Relaxed crystal structures

Tl4MgI6 (Im-3m), relaxed in r2SCAN+rVV10:
{"group": "Im-3m", "cell": {"a": 9.817}, "sites": [["Tl", "8c", 0.25, 0.25, 0.25], ["Mg", "2a", 0, 0, 0], ["I", "12e", 0.3005, 0, 0]]}

Tl2MgO2 (P-3m1), relaxed in r2SCAN+rVV10:
{"group": "P-3m1", "cell": {"a": 3.235, "c": 9.084}, "sites": [["Mg", "1a", 0, 0, 0], ["O", "2d", "1/3", "2/3", 0.1221], ["Tl", "2d", "2/3", "1/3", 0.3059]]}

Tl2MgO2 (R-3m), relaxed in r2SCAN+rVV10:
{"group": "R-3m", "cell": {"a": 3.237, "c": 27.48}, "sites": [["Mg", "3a", 0, 0, 0], ["O", "6c", 0, 0, 0.3737], ["Tl", "6c", 0, 0, 0.2323]]}

Tl6MgO4 (R3), relaxed in r2SCAN+rVV10:
{"group": "R3", "cell": {"a": 9.563, "c": 8.735}, "sites": [["Mg", "3a", 0, 0, 0], ["O", "3a", 0, 0, 0.2276], ["O", "9b", 0.7802, 0.9501, 0.9304], ["Tl", "9b", 0.1213, 0.4267, -0.0011], ["Tl", "9b", 0.8581, 0.5585, -0.0075]]}

Tl5O2I (P21/m), relaxed in r2SCAN+rVV10:
{"group": "P2_1/m", "cell": {"a": 7.192, "b": 6.357, "c": 10.179, "beta": 110.68}, "sites": [["I", "2e", -0.0934, 0.25, 0.1068], ["Tl", "2e", 0.4049, 0.25, 0.0809], ["Tl", "2e", 0.786, 0.25, 0.4024], ["Tl", "2e", 0.3242, 0.25, 0.3977], ["Tl", "2e", 0.2605, 0.25, 0.7292], ["Tl", "2e", 0.7577, 0.25, 0.7533], ["O", "4f", 0.5001, 0.0207, 0.284]]}

KTl4O2I (P21/m), relaxed in r2SCAN+rVV10:
{"group": "P2_1/m", "cell": {"a": 7.189, "b": 6.39, "c": 9.416, "beta": 101.83}, "sites": [["I", "2e", 0.0201, 0.25, 0.1491], ["Tl", "2e", 0.516, 0.25, 0.1182], ["Tl", "2e", 0.8209, 0.25, 0.4347], ["K", "2e", 0.3534, 0.25, 0.4535], ["Tl", "2e", 0.1862, 0.25, 0.7832], ["Tl", "2e", 0.6623, 0.25, 0.7849], ["O", "4f", 0.5912, 0.0107, 0.3128]]}

Tl3OI (R-3m), relaxed in r2SCAN+rVV10:
{"group": "R-3m", "cell": {"a": 7.233, "c": 28.754}, "sites": [["I", "3a", 0, 0, 0], ["I", "6c", 0, 0, 0.2333], ["O", "3b", 0, 0, 0.5], ["O", "6c", 0, 0, 0.395], ["Tl", "9e", 0.5, 0, 0], ["Tl", "18h", 0.1753, 0.8247, 0.112]]}

Tl3OI (Pnma), relaxed in r2SCAN+rVV10:
{"group": "Pnma", "cell": {"a": 10.419, "b": 3.806, "c": 14.391}, "sites": [["O", "4c", 0.1416, 0.25, 0.1003], ["I", "4c", 0.4872, 0.25, 0.8532], ["Tl", "4c", 0.2529, 0.25, 0.2384], ["Tl", "4c", 0.2357, 0.25, 0.5025], ["Tl", "4c", 0.0147, 0.25, 0.8848]]}

Tl3OI (R-3), relaxed in r2SCAN+rVV10:
{"group": "R-3", "cell": {"a": 6.236, "c": 27.101}, "sites": [["I", "6c", 0, 0, 0.313], ["O", "6c", 0, 0, 0.1848], ["Tl", "18f", 0.3426, 0.004, 0.2236]]}

Tl3OI (Pnma), relaxed in r2SCAN+rVV10:
{"group": "Pnma", "cell": {"a": 7.841, "b": 9.927, "c": 8.054}, "sites": [["O", "4b", 0, 0, 0.5], ["I", "4c", 0.064, 0.25, 1.0631], ["Tl", "4c", 0.6135, 0.25, 0.0235], ["Tl", "8d", 0.3294, 0.0568, 0.7841]]}
